Relaxed point defects in Mg3Sn3Ga8Al2P16 (P-42c)

Each is one defect in a periodic cell, named by the atoms that it adds and removes. Nearby atoms may have rearranged, and its site needn't be the most stable one. Unless it was free, the lattice is the bulk crystal's, which may come from another functional.

One interstitial P atom (Al4Ga16Mg6P33Sn6, charge +1), loosely relaxed in r2SCAN:
65
Lattice="0 0 11.1916 11.2084 0 0 0 11.2084 0" pbc="T T T"
Ga 2.002 2.942 0.004
Al 11.052 5.743 0.023
Mg 11.174 11.18 0.021
P 4.09 3.073 0.779
P 7.039 9.776 1.286
P 4.716 1.106 1.42
P 9.831 1.536 1.424
P 7.235 4.27 1.406
P 4.093 6.962 1.377
P 9.781 7.107 1.406
P 1.427 9.697 1.395
P 1.071 4.429 1.489
Ga 2.733 5.609 2.769
Ga 8.535 5.654 2.818
Ga 0.049 8.358 2.799
Mg 5.601 8.377 2.798
Sn 2.867 11.199 2.783
Sn 8.424 11.205 2.807
Mg 5.782 2.879 2.888
Ga 11.105 2.895 2.862
P 1.432 1.572 4.105
P 4.091 4.225 4.148
P 1.443 7.027 4.204
P 7.148 6.997 4.189
P 9.868 9.688 4.175
P 9.783 4.23 4.27
P 4.243 9.802 4.347
P 7.038 1.368 4.378
Mg 0.064 0.022 5.541
Al 0.048 5.624 5.523
Ga 2.824 2.827 5.563
Ga 8.396 2.801 5.638
Sn 5.599 5.615 5.593
Ga 2.829 8.399 5.649
Ga 8.451 8.403 5.573
Al 5.623 11.194 5.665
P 9.877 7.005 6.85
P 9.7 1.37 6.949
P 1.433 4.229 6.86
P 4.225 1.413 6.971
P 6.973 4.081 7.021
P 7.028 9.791 6.963
P 1.565 9.869 7.008
P 4.211 7.068 7.084
Sn 11.16 2.829 8.304
Mg 8.418 5.626 8.345
Ga 8.388 11.183 8.334
Ga 2.944 0.01 8.38
Ga 5.685 2.648 8.362
Sn 0.04 8.435 8.367
Ga 5.624 8.48 8.351
Mg 2.804 5.502 8.524
P 1.417 1.352 9.689
P 7.064 7.203 9.719
P 9.706 9.828 9.749
P 7.107 1.373 9.76
P 4.228 9.792 9.768
P 4.382 3.929 9.924
P 9.816 4.234 9.874
P 1.373 6.998 9.928
Al 5.79 11.063 10.995
Ga 8.46 2.822 11.187
Sn 5.748 5.696 11.169
Ga 2.818 8.395 11.185
Ga 8.434 8.449 11.182

One interstitial P atom (Al4Ga16Mg6P33Sn6, charge -1), loosely relaxed in r2SCAN:
65
Lattice="0 0 11.1916 11.2084 0 0 0 11.2084 0" pbc="T T T"
Ga 2.8 2.778 0.011
Sn 5.677 5.539 0.032
Ga 2.767 8.35 0.027
Ga 8.395 8.395 0.006
Mg 0.019 11.199 0.007
Al 0.03 5.625 0.127
Ga 8.752 3.082 0.322
P 4.097 1.303 1.305
P 6.999 9.816 1.256
P 1.424 4.208 1.427
P 4.091 6.961 1.404
P 9.824 7.031 1.425
P 1.344 9.63 1.429
P 10.021 1.556 1.522
P 7.245 4.418 1.635
Mg 5.681 2.717 2.614
Sn 8.421 0.045 2.744
Ga 2.761 5.605 2.812
Ga 11.206 8.331 2.835
Mg 5.587 8.418 2.783
Sn 2.682 11.199 2.829
Ga 0.063 2.929 2.904
Ga 8.528 5.775 2.96
P 4.134 4.177 4.112
P 1.412 6.996 4.221
P 7.116 7.081 4.244
P 9.813 9.696 4.182
P 6.984 1.379 4.308
P 1.34 1.536 4.26
P 9.814 4.246 4.264
P 4.178 9.822 4.308
Ga 2.788 2.829 5.535
Ga 8.375 2.8 5.602
Al 0.016 5.623 5.573
Sn 5.6 5.599 5.577
Ga 2.812 8.402 5.62
Ga 8.405 8.433 5.615
Al 5.578 11.202 5.634
Mg 11.165 11.197 5.64
P 4.096 1.384 6.885
P 1.418 4.238 6.867
P 9.817 7.002 6.89
P 9.658 1.404 7.034
P 6.956 4.063 7.019
P 4.211 7.106 7.029
P 1.515 9.812 7.017
P 6.972 9.78 6.963
Ga 5.462 2.695 8.247
Ga 8.346 11.131 8.326
Sn 0.027 2.809 8.389
Mg 2.802 5.593 8.45
Mg 8.384 5.584 8.408
Sn 0.001 8.405 8.425
Ga 5.583 8.473 8.417
Ga 2.876 11.183 8.394
P 6.596 1.003 9.359
P 1.528 1.375 9.766
P 4.228 4.044 9.787
P 6.99 7.123 9.779
P 4.124 9.727 9.831
P 9.668 9.834 9.79
P 9.914 4.298 9.919
P 1.362 6.975 9.954
P 6.776 2.164 11.158
Al 5.528 11.148 11.153

One interstitial P atom (Al4Ga16Mg6P33Sn6, charge -3), relaxed in r2SCAN:
65
Lattice="0 0 11.1916 11.2084 0 0 0 11.2084 0" pbc="T T T"
Ga 8.329 8.292 0.021
Mg 11.152 11.166 0.043
Sn 5.38 5.255 0.075
Al 0.045 5.6 0.144
Ga 2.664 8.416 0.138
Ga 8.565 3.139 0.541
P 4.993 1.894 0.734
P 6.985 9.805 1.265
P 1.491 4.168 1.388
P 4.016 7.04 1.426
P 9.889 1.527 1.523
P 9.88 7.052 1.459
P 1.355 9.785 1.529
P 7.32 4.586 1.804
Sn 3.036 0.249 2.55
Ga 2.713 5.667 2.799
Ga 0.04 8.392 2.846
Mg 5.574 8.375 2.796
Sn 8.389 11.197 2.825
Ga 0.092 2.871 2.856
Mg 5.758 2.952 2.854
Ga 8.7 5.777 3.065
P 1.391 1.462 4.149
P 4.03 4.225 4.173
P 9.794 9.667 4.242
P 4.149 9.832 4.239
P 9.892 4.188 4.301
P 1.366 6.999 4.266
P 7.159 7.067 4.262
P 6.955 1.335 4.375
Ga 2.68 2.795 5.531
Mg 0.012 0.008 5.595
Ga 8.397 2.779 5.614
Sn 5.597 5.596 5.583
Al 11.176 5.601 5.617
Ga 2.822 8.443 5.564
Al 5.523 11.103 5.635
Ga 8.384 8.403 5.695
P 4.018 1.298 6.818
P 1.339 4.208 6.879
P 9.722 1.408 7.039
P 6.942 4.023 7.004
P 9.742 6.928 6.97
P 4.238 7.169 6.978
P 1.478 9.777 7.017
P 6.948 9.76 7.012
Ga 5.321 2.701 8.122
Mg 2.64 5.792 8.255
Ga 8.391 11.13 8.287
Sn 11.148 8.391 8.443
Ga 2.823 11.155 8.395
Sn 0.029 2.808 8.502
Mg 8.279 5.513 8.544
Ga 5.588 8.409 8.493
P 6.615 0.996 9.27
P 3.934 4.115 9.305
P 4.053 9.689 9.833
P 9.605 9.796 9.807
P 1.536 1.312 9.853
P 6.837 7 9.911
P 9.848 4.242 10.045
P 1.339 7.009 9.977
P 6.629 2.711 10.598
Ga 2.968 2.868 11.012
Al 5.567 11.03 11.007

One interstitial P atom (Al4Ga16Mg6P33Sn6, charge +2, atomic moments summing to 0.5 μB), loosely relaxed in r2SCAN:
65
Lattice="0 0 11.1916 11.2084 0 0 0 11.2084 0" pbc="T T T"
Mg 11.205 0.043 0.001
Ga 8.415 2.853 0.009
Sn 5.586 5.605 0.007
Ga 2.776 8.405 0.024
Ga 8.4 8.438 0.006
Al 11.19 5.609 0.052
P 4.185 1.386 1.251
P 6.996 9.854 1.267
P 9.832 1.578 1.398
P 1.392 4.218 1.36
P 7.106 4.225 1.425
P 4.063 6.994 1.416
P 9.785 7.017 1.373
P 1.356 9.69 1.386
Ga 8.492 5.581 2.741
Ga 0 8.326 2.736
Mg 5.606 8.417 2.744
Sn 2.741 0.025 2.783
Sn 8.43 0.034 2.769
Mg 5.596 2.747 2.765
Ga 11.198 2.926 2.777
Ga 2.706 5.605 2.756
P 4.016 4.151 4.1
P 1.375 7.002 4.148
P 9.889 9.717 4.116
P 1.326 1.555 4.164
P 9.786 4.226 4.197
P 7.115 7.002 4.243
P 7.007 1.385 4.318
P 4.245 9.824 4.353
Sn 5.608 5.37 5.526
Al 0.005 5.608 5.494
Ga 2.672 8.45 5.534
Mg 11.207 0.02 5.601
Ga 2.751 2.798 5.569
Ga 8.412 2.788 5.588
Ga 8.631 8.394 5.55
Al 5.593 0.092 5.673
P 5.776 8.355 5.793
P 1.394 4.251 6.827
P 9.884 6.977 6.894
P 4.277 7.171 6.918
P 4.18 1.441 6.991
P 9.68 1.393 7.012
P 7.007 4.023 7.04
P 7.024 9.813 6.995
P 1.53 9.861 7.012
Ga 2.873 0.037 8.384
Ga 5.587 2.724 8.407
Sn 0.012 2.835 8.381
Mg 2.764 5.591 8.424
Mg 8.392 5.621 8.371
Sn 0.024 8.443 8.404
Ga 8.404 0.119 8.527
Ga 5.625 8.541 8.605
P 1.52 1.401 9.757
P 6.981 1.436 9.834
P 4.221 4.092 9.76
P 7.011 7.126 9.802
P 9.686 9.835 9.791
P 4.159 9.854 9.834
P 9.814 4.242 9.896
P 1.38 7.008 9.927
Al 5.589 0.023 11.147
Ga 2.798 2.807 11.167

One interstitial P atom (Al4Ga16Mg6P33Sn6, charge -2, atomic moments summing to 0.5 μB), relaxed in r2SCAN:
65
Lattice="0 0 11.1916 11.2084 0 0 0 11.2084 0" pbc="T T T"
Ga 8.37 8.352 0.015
Al 0.034 5.595 0.144
Ga 2.677 8.37 0.12
Mg 11.191 11.165 0.061
Ga 8.586 3.089 0.533
P 4.977 1.867 0.75
P 6.981 9.807 1.267
P 1.473 4.161 1.397
P 4.048 6.969 1.403
P 9.861 7.049 1.445
P 9.905 1.51 1.545
P 1.385 9.743 1.524
P 7.241 4.502 1.791
Sn 3.01 0.251 2.564
Ga 2.718 5.629 2.803
Ga 0.039 8.378 2.844
Mg 5.542 8.394 2.793
Sn 8.387 11.192 2.834
Ga 0.077 2.879 2.874
Mg 5.698 2.879 2.901
Ga 8.616 5.793 3.006
P 1.371 1.464 4.161
P 4.017 4.209 4.199
P 7.124 7.078 4.249
P 9.799 9.66 4.235
P 9.849 4.217 4.263
P 1.382 6.995 4.253
P 4.139 9.852 4.252
P 6.968 1.329 4.396
Ga 2.659 2.788 5.545
Mg -0.001 0.005 5.599
Ga 8.398 2.795 5.615
Sn 5.587 5.603 5.584
Al 11.18 5.605 5.594
Ga 2.82 8.447 5.57
Al 5.521 11.121 5.649
Ga 8.383 8.399 5.67
P 4.013 1.325 6.843
P 1.324 4.206 6.888
P 9.76 6.945 6.948
P 9.717 1.417 7.039
P 6.938 4.037 7.006
P 4.226 7.162 6.989
P 1.48 9.788 7.015
P 6.956 9.763 7
Ga 5.328 2.721 8.141
Mg 2.639 5.768 8.274
Ga 8.386 11.143 8.277
Sn 11.153 8.405 8.436
Ga 2.82 11.159 8.4
Sn 0.019 2.802 8.509
Mg 8.328 5.515 8.504
Ga 5.582 8.435 8.462
P 6.59 0.985 9.257
P 4.001 4.17 9.428
P 6.925 7.069 9.847
P 4.048 9.679 9.832
P 9.63 9.836 9.802
P 1.548 1.329 9.858
P 1.317 6.999 9.97
P 9.837 4.231 10.054
P 6.649 2.652 10.626
Ga 2.955 2.863 11.046
Al 5.559 11.02 11.005
Sn 5.534 5.378 11.186

One interstitial Ga atom (Al4Ga17Mg6P32Sn6, charge +3), relaxed in r2SCAN:
65
Lattice="0 0 11.1916 11.2084 0 0 0 11.2084 0" pbc="T T T"
Mg 11.203 0.02 0.027
Ga 2.637 2.778 0.007
Sn 5.617 5.853 0
Ga 2.766 8.421 0.01
Ga 5.686 2.759 0.118
Al 11.198 5.624 0.088
P 4.152 1.327 1.242
P 6.989 9.831 1.276
P 9.833 1.549 1.438
P 1.376 4.225 1.419
P 7.09 4.258 1.365
P 9.774 7.004 1.394
P 1.371 9.695 1.432
P 4.023 7.041 1.456
Sn 8.41 0.003 2.797
Ga 11.202 2.897 2.811
Ga 2.696 5.623 2.811
Ga 11.195 8.326 2.817
Mg 5.593 8.433 2.812
Ga 8.545 5.665 2.919
Sn 2.726 11.145 2.949
Mg 5.562 2.792 2.96
P 1.348 1.557 4.216
P 9.813 4.192 4.233
P 4.035 4.257 4.185
P 1.393 7.018 4.214
P 7.116 7.01 4.182
P 9.816 9.682 4.172
P 6.994 1.355 4.344
P 4.227 9.806 4.382
Al 0.011 5.618 5.543
Ga 2.783 2.839 5.596
Ga 8.38 2.797 5.596
Sn 5.583 5.63 5.585
Ga 2.79 8.395 5.643
Ga 8.423 8.403 5.586
Mg 11.167 11.197 5.619
Al 5.596 0.006 5.689
P 1.405 4.243 6.884
P 9.84 7.01 6.862
P 4.17 1.408 6.971
P 9.644 1.403 7.031
P 6.992 4.109 6.979
P 4.217 7.114 7.045
P 1.521 9.841 7.008
P 6.999 9.802 6.979
Ga 5.626 2.719 8.244
Ga 8.412 11.107 8.332
Sn 0.009 2.812 8.366
Mg 2.779 5.624 8.43
Mg 8.409 5.624 8.359
Sn 0.016 8.414 8.393
Ga 5.597 8.498 8.366
Ga 2.871 11.206 8.375
P 1.496 1.362 9.744
P 7.036 7.203 9.713
P 6.989 1.422 9.799
P 4.165 9.777 9.759
P 9.705 9.831 9.801
P 4.308 4.031 9.879
P 9.864 4.277 9.869
P 1.371 6.995 9.955
Al 5.571 11.081 11.089
Ga 8.582 2.872 11.181
Ga 8.403 8.438 11.187

One interstitial Al atom (Al5Ga16Mg6P32Sn6, charge +3), relaxed in r2SCAN:
65
Lattice="0 0 11.1916 11.2084 0 0 0 11.2084 0" pbc="T T T"
Mg 11.2 0.017 0.025
Ga 2.655 2.787 0.01
Al 5.675 2.774 0.049
Ga 8.57 2.861 0.001
Ga 2.765 8.415 0.009
Al 11.201 5.622 0.089
P 4.196 1.36 1.247
P 6.993 9.824 1.285
P 9.836 1.546 1.441
P 1.382 4.224 1.419
P 7.053 4.219 1.366
P 9.779 7.005 1.391
P 1.371 9.691 1.426
P 4.021 7.036 1.458
Sn 8.414 0.001 2.803
Ga 11.203 2.897 2.811
Ga 2.7 5.617 2.818
Ga 11.197 8.327 2.817
Mg 5.591 8.428 2.817
Ga 8.539 5.663 2.898
Sn 2.728 11.156 2.923
Mg 5.566 2.783 2.975
P 1.353 1.556 4.209
P 9.805 4.193 4.223
P 4.041 4.255 4.196
P 1.394 7.018 4.213
P 7.116 7.004 4.179
P 9.821 9.679 4.178
P 7 1.35 4.355
P 4.225 9.817 4.37
Al 0.004 5.619 5.537
Ga 2.78 2.838 5.595
Ga 8.388 2.794 5.6
Sn 5.584 5.633 5.593
Ga 2.792 8.403 5.634
Ga 8.421 8.4 5.584
Mg 11.176 11.199 5.618
Al 5.594 0.005 5.69
P 1.392 4.237 6.877
P 9.835 7.006 6.862
P 4.17 1.411 6.975
P 9.655 1.403 7.032
P 6.997 4.107 6.984
P 4.216 7.126 7.044
P 1.528 9.844 7.011
P 6.992 9.797 6.98
Ga 5.62 2.727 8.246
Ga 8.406 11.114 8.322
Sn 0.009 2.81 8.379
Mg 2.766 5.629 8.412
Mg 8.414 5.62 8.368
Sn 0.012 8.419 8.389
Ga 5.595 8.499 8.379
Ga 2.875 11.207 8.383
P 7.036 7.196 9.723
P 1.507 1.364 9.758
P 6.99 1.418 9.811
P 4.168 9.784 9.774
P 9.697 9.837 9.797
P 4.282 4.055 9.852
P 9.857 4.268 9.885
P 1.365 6.997 9.949
Al 5.583 11.083 11.104
Sn 5.606 5.843 11.189
Ga 8.407 8.439 11.189

One interstitial Sn atom (Al4Ga16Mg6P32Sn7, charge +4), loosely relaxed in r2SCAN:
65
Lattice="0 0 11.1916 11.2084 0 0 0 11.2084 0" pbc="T T T"
Al 11.201 5.595 0.09
P 4.192 1.36 1.237
P 7.013 9.841 1.234
P 7.147 4.275 1.334
P 4.059 6.896 1.344
P 9.832 1.518 1.416
P 1.378 4.157 1.376
P 9.819 7.046 1.362
P 1.378 9.672 1.426
Sn 8.406 0.003 2.782
Mg 5.597 2.588 2.801
Ga 11.198 2.864 2.789
Ga 2.527 5.598 2.798
Sn 5.591 5.57 2.792
Ga 8.665 5.606 2.786
Ga 11.206 8.33 2.785
Mg 5.601 8.577 2.782
Sn 2.796 11.198 2.788
P 9.825 9.681 4.141
P 1.347 1.488 4.15
P 9.817 4.159 4.207
P 7.126 6.913 4.221
P 1.367 7.037 4.215
P 4.034 4.259 4.257
P 4.188 9.824 4.335
P 7.009 1.347 4.354
Al 11.199 5.59 5.498
Ga 8.405 2.772 5.601
Ga 2.789 8.423 5.602
Mg 11.184 11.186 5.622
Ga 2.677 2.623 5.679
Ga 8.522 8.542 5.68
Al 5.589 11.189 5.651
Sn 5.585 5.603 5.902
P 1.379 4.213 6.831
P 9.833 6.978 6.843
P 4.2 1.361 6.987
P 9.666 1.378 7.013
P 1.529 9.823 7.006
P 7.001 9.825 6.972
P 7.013 3.994 7.078
P 4.156 7.19 7.098
Ga 5.591 2.658 8.391
Sn 11.202 2.781 8.385
Mg 2.74 5.584 8.397
Mg 8.437 5.591 8.376
Sn 0.004 8.414 8.382
Ga 5.608 8.536 8.378
Ga 2.85 11.201 8.39
Ga 8.337 11.198 8.38
P 4.163 3.997 9.694
P 7.046 7.206 9.679
P 1.515 1.371 9.767
P 6.994 1.359 9.783
P 4.213 9.83 9.778
P 9.685 9.831 9.752
P 9.825 4.227 9.926
P 1.367 6.977 9.94
Sn 5.612 5.601 10.857
Ga 8.507 2.651 11.076
Ga 2.7 8.543 11.079
Al 5.598 11.203 11.12
Ga 2.789 2.766 11.175
Ga 8.416 8.44 11.158
Mg 11.204 11.192 11.183

One interstitial Sn atom (Al4Ga16Mg6P32Sn7, charge +2), loosely relaxed in r2SCAN:
65
Lattice="0 0 11.1916 11.2084 0 0 0 11.2084 0" pbc="T T T"
Ga 8.462 8.482 0.003
Al 11.183 5.627 0.063
Mg 11.182 11.194 0.053
P 4.201 1.318 1.261
P 6.994 9.826 1.271
P 9.814 1.548 1.42
P 1.357 4.192 1.395
P 7.112 4.252 1.395
P 4.091 6.992 1.375
P 9.794 7.014 1.394
P 1.375 9.658 1.427
Sn 4.214 4.119 1.455
Ga 11.178 2.868 2.826
Ga 8.482 5.626 2.816
Ga 11.178 8.342 2.804
Mg 5.607 8.407 2.803
Sn 2.761 11.178 2.84
Sn 8.452 11.172 2.79
Ga 2.574 5.751 2.941
Mg 5.779 2.588 3.01
P 1.355 1.524 4.191
P 4.064 4.243 4.241
P 9.79 4.211 4.206
P 7.138 7.003 4.177
P 9.837 9.668 4.188
P 1.331 7.099 4.299
P 4.225 9.818 4.333
P 7.109 1.254 4.438
Al 11.178 5.6 5.545
Ga 2.754 2.785 5.61
Ga 8.422 2.804 5.63
Sn 5.642 5.643 5.629
Ga 2.83 8.435 5.646
Ga 8.417 8.401 5.588
Mg 11.187 11.203 5.615
Al 5.585 11.183 5.694
P 1.373 4.233 6.863
P 9.836 7.006 6.866
P 4.199 1.408 6.984
P 9.667 1.388 7.02
P 6.981 4.065 7.018
P 4.227 7.133 7.043
P 1.531 9.826 6.996
P 7.018 9.819 6.971
Ga 5.608 8.542 8.343
Ga 2.906 11.157 8.336
Ga 8.324 0.006 8.387
Ga 5.615 2.7 8.381
Sn 11.18 2.807 8.365
Mg 2.77 5.615 8.402
Mg 8.463 5.563 8.351
Sn 0.003 8.429 8.39
P 7.169 7.296 9.607
P 1.431 1.244 9.653
P 7.009 1.398 9.794
P 4.237 4.079 9.752
P 4.208 9.8 9.788
P 9.702 9.872 9.762
P 9.83 4.21 9.935
P 1.357 6.998 9.927
Ga 2.658 2.603 10.991
Sn 5.812 5.821 10.953
Al 5.634 11.183 11.09
Ga 8.405 2.795 11.187
Ga 2.773 8.411 11.175

One interstitial Sn atom (Al4Ga16Mg6P32Sn7, charge +3, atomic moments summing to 0.6 μB), relaxed in r2SCAN:
65
Lattice="0 0 11.1916 11.2084 0 0 0 11.2084 0" pbc="T T T"
Al 11.202 5.594 0.077
P 4.193 1.359 1.239
P 7.014 9.844 1.238
P 7.152 4.207 1.325
P 4.027 6.947 1.312
P 9.841 1.518 1.406
P 1.383 4.163 1.373
P 9.814 7.031 1.364
P 1.363 9.675 1.421
Sn 8.423 0 2.783
Mg 5.592 2.604 2.809
Ga 11.199 2.866 2.785
Ga 2.552 5.602 2.794
Sn 5.595 5.589 2.787
Ga 8.632 5.6 2.787
Ga 11.202 8.327 2.789
Mg 5.601 8.562 2.78
Sn 2.784 11.199 2.786
P 1.349 1.501 4.155
P 9.814 4.164 4.206
P 1.372 7.031 4.217
P 9.83 9.676 4.153
P 7.009 1.341 4.35
P 4.023 4.225 4.272
P 7.159 6.967 4.257
P 4.191 9.829 4.331
Al 11.196 5.593 5.505
Ga 8.404 2.769 5.603
Ga 2.793 8.426 5.605
Mg 11.189 11.189 5.611
Ga 2.694 2.672 5.664
Ga 8.49 8.503 5.668
Al 5.592 11.188 5.66
Sn 5.598 5.606 5.875
P 1.367 4.217 6.841
P 9.834 6.985 6.847
P 4.2 1.369 6.983
P 9.673 1.375 7.014
P 1.528 9.828 7.007
P 7.002 9.821 6.981
P 7.021 4.005 7.078
P 4.162 7.182 7.092
Ga 5.598 2.659 8.385
Sn 11.207 2.785 8.387
Mg 2.737 5.59 8.397
Mg 8.447 5.593 8.382
Sn -0.001 8.411 8.379
Ga 5.603 8.533 8.385
Ga 2.865 11.199 8.387
Ga 8.334 11.198 8.379
P 4.165 4 9.687
P 7.038 7.193 9.685
P 1.522 1.365 9.761
P 7 1.361 9.781
P 4.206 9.825 9.787
P 9.676 9.824 9.753
P 9.834 4.217 9.922
P 1.358 6.986 9.93
Sn 5.607 5.592 10.885
Ga 8.489 2.678 11.093
Ga 2.704 8.506 11.102
Al 5.6 11.204 11.115
Ga 2.794 2.767 11.17
Ga 8.408 8.429 11.163
Mg 11.201 11.191 11.174

One interstitial Sn atom (Al4Ga16Mg6P32Sn7, charge +1, atomic moments summing to 0.5 μB), loosely relaxed in r2SCAN:
65
Lattice="0 0 11.1916 11.2084 0 0 0 11.2084 0" pbc="T T T"
Ga 8.451 2.819 0.013
Ga 2.789 8.407 0.004
Ga 8.445 8.471 0.008
Mg 0.007 0.009 0.066
Al 11.138 5.698 0.086
Sn 3.536 3.832 1.145
P 6.998 9.807 1.269
P 4.376 1.223 1.355
P 9.829 1.55 1.446
P 7.179 4.244 1.424
P 4.039 6.969 1.411
P 9.776 7.069 1.418
P 1.382 9.668 1.438
P 1.149 4.448 1.639
Sn 8.382 0.019 2.799
Ga 8.493 5.636 2.824
Mg 5.584 8.398 2.793
Ga 11.166 8.388 2.827
Sn 2.774 11.176 2.841
Mg 5.682 2.851 2.892
Ga 11.134 2.887 2.887
Ga 2.584 5.807 3.01
P 1.385 1.555 4.183
P 4.039 4.291 4.211
P 7.127 7.013 4.184
P 9.794 9.722 4.194
P 9.769 4.229 4.26
P 1.317 7.148 4.342
P 4.227 9.811 4.347
P 6.998 1.385 4.37
Mg 11.188 0.033 5.591
Ga 2.794 2.828 5.599
Ga 8.408 2.804 5.624
Sn 5.612 5.643 5.625
Al 11.168 5.627 5.576
Ga 8.404 8.415 5.596
Ga 2.832 8.433 5.662
Al 5.603 11.205 5.672
P 1.386 4.249 6.86
P 9.792 7.005 6.902
P 4.194 1.4 6.973
P 9.691 1.414 7.03
P 7.003 4.087 6.999
P 1.494 9.813 6.96
P 7.015 9.826 6.99
P 4.226 7.133 7.067
Ga 5.689 2.681 8.326
Ga 2.83 11.13 8.298
Ga 8.364 0.003 8.386
Sn 0.027 2.832 8.392
Mg 2.764 5.606 8.423
Mg 8.411 5.583 8.414
Sn 11.199 8.429 8.396
Ga 5.621 8.509 8.38
P 1.481 1.271 9.696
P 4.33 4.11 9.706
P 7.07 7.223 9.733
P 7.059 1.399 9.798
P 4.189 9.793 9.768
P 9.713 9.872 9.787
P 9.854 4.233 9.938
P 1.356 7.007 9.937
Ga 3.626 1.841 10.31
Al 5.678 11.134 11.055
Sn 5.75 5.71 11.167

P in place of one Mg atom (Al4Ga16Mg5P33Sn6, charge +3), relaxed in r2SCAN:
64
Lattice="0 0 11.1916 11.2084 0 0 0 11.2084 0" pbc="T T T"
Sn 5.615 5.613 0.001
Ga 2.826 2.81 0.066
Al 11.202 5.602 0.082
Ga 8.389 8.41 0.074
P 4.247 1.393 1.258
P 9.953 1.391 1.289
P 1.255 9.812 1.301
P 6.959 9.818 1.277
P 1.418 4.218 1.388
P 7.153 4.188 1.425
P 4.043 7.014 1.417
P 9.791 6.99 1.391
Sn 2.818 0.083 2.799
Mg 5.603 2.81 2.823
Ga 0.091 2.882 2.79
Ga 2.729 5.62 2.803
Ga 8.479 5.588 2.802
Ga 11.114 8.326 2.797
Mg 5.594 8.378 2.826
Sn 8.398 11.13 2.805
P 1.376 1.529 4.197
P 4.067 4.238 4.176
P 9.806 4.162 4.16
P 1.401 7.05 4.163
P 7.151 6.976 4.18
P 9.823 9.672 4.204
P 7.012 1.371 4.311
P 4.2 9.831 4.305
Al 11.2 5.606 5.503
Ga 2.803 2.825 5.587
Ga 8.392 2.8 5.59
Sn 5.607 5.611 5.589
Ga 2.823 8.412 5.591
Ga 8.408 8.382 5.603
Mg 11.199 11.206 5.598
Al 5.602 11.199 5.687
P 1.395 4.219 6.87
P 9.833 7.007 6.893
P 4.17 1.418 7.022
P 9.678 1.385 6.999
P 6.975 4.063 7
P 4.237 7.148 7.008
P 1.539 9.839 6.986
P 7.045 9.802 7.025
Ga 8.328 0.086 8.395
Ga 5.603 2.732 8.388
Sn 11.145 2.829 8.374
Mg 2.817 5.614 8.38
Mg 8.387 5.597 8.377
Sn 0.082 8.406 8.382
Ga 5.62 8.484 8.388
Ga 2.887 11.13 8.389
P 6.994 1.408 9.803
P 4.203 4.06 9.761
P 7.028 7.167 9.762
P 4.215 9.802 9.795
P 1.394 1.265 9.893
P 9.825 4.238 9.923
P 1.377 6.968 9.929
P 9.807 9.948 9.903
Ga 8.41 2.815 11.121
Ga 2.796 8.397 11.117
Al 5.605 11.206 11.114
P 0.003 0.005 11.186

P in place of one Mg atom (Al4Ga16Mg5P33Sn6, charge +1), relaxed in r2SCAN:
64
Lattice="0 0 11.1916 11.2084 0 0 0 11.2084 0" pbc="T T T"
Ga 8.403 2.798 0.01
Ga 8.352 8.334 0.016
Al 0.016 5.589 0.066
P 4.217 1.407 1.259
P 9.788 1.498 1.416
P 1.427 4.205 1.388
P 7.133 4.234 1.412
P 4.13 7.031 1.364
P 9.831 7.006 1.378
P 1.392 9.689 1.411
P 6.815 9.654 1.443
Sn 2.771 0.061 2.774
Mg 5.61 2.806 2.793
Ga 11.193 2.876 2.802
Ga 2.741 5.627 2.802
Ga 8.537 5.591 2.752
Ga 0.017 8.336 2.783
P 5.537 8.311 2.895
Sn 8.382 11.179 2.858
P 7.228 7.026 4.128
P 1.365 1.555 4.193
P 4.094 4.245 4.159
P 9.802 4.206 4.199
P 1.416 7.024 4.189
P 9.865 9.686 4.18
P 6.983 1.394 4.341
P 4.241 9.89 4.263
Al 0.004 5.614 5.503
Mg 0.002 0.021 5.622
Ga 2.798 2.843 5.575
Ga 8.408 2.798 5.613
Sn 5.634 5.622 5.569
Ga 2.826 8.419 5.585
Ga 8.464 8.434 5.596
Al 5.619 0.021 5.676
P 1.382 4.243 6.85
P 9.825 6.981 6.854
P 4.186 1.405 6.968
P 9.667 1.383 7.037
P 6.98 4.062 7.012
P 4.245 7.141 6.983
P 1.533 9.828 7.005
P 7.017 9.809 6.972
Ga 2.875 0.007 8.374
Ga 5.589 2.684 8.407
Sn 0.013 2.809 8.386
Mg 2.807 5.62 8.373
Mg 8.424 5.576 8.385
Sn 11.197 8.392 8.414
Ga 5.612 8.493 8.365
Ga 8.322 11.201 8.409
P 4.212 4.069 9.745
P 6.989 7.128 9.727
P 1.521 1.368 9.767
P 4.195 9.798 9.766
P 9.629 9.814 9.821
P 6.996 1.343 9.851
P 9.832 4.204 9.932
P 1.4 6.981 9.936
Sn 5.63 5.588 11.132
Ga 2.805 2.798 11.155
Ga 2.791 8.432 11.168
Al 5.523 11.159 11.158
Mg 11.189 11.203 11.19
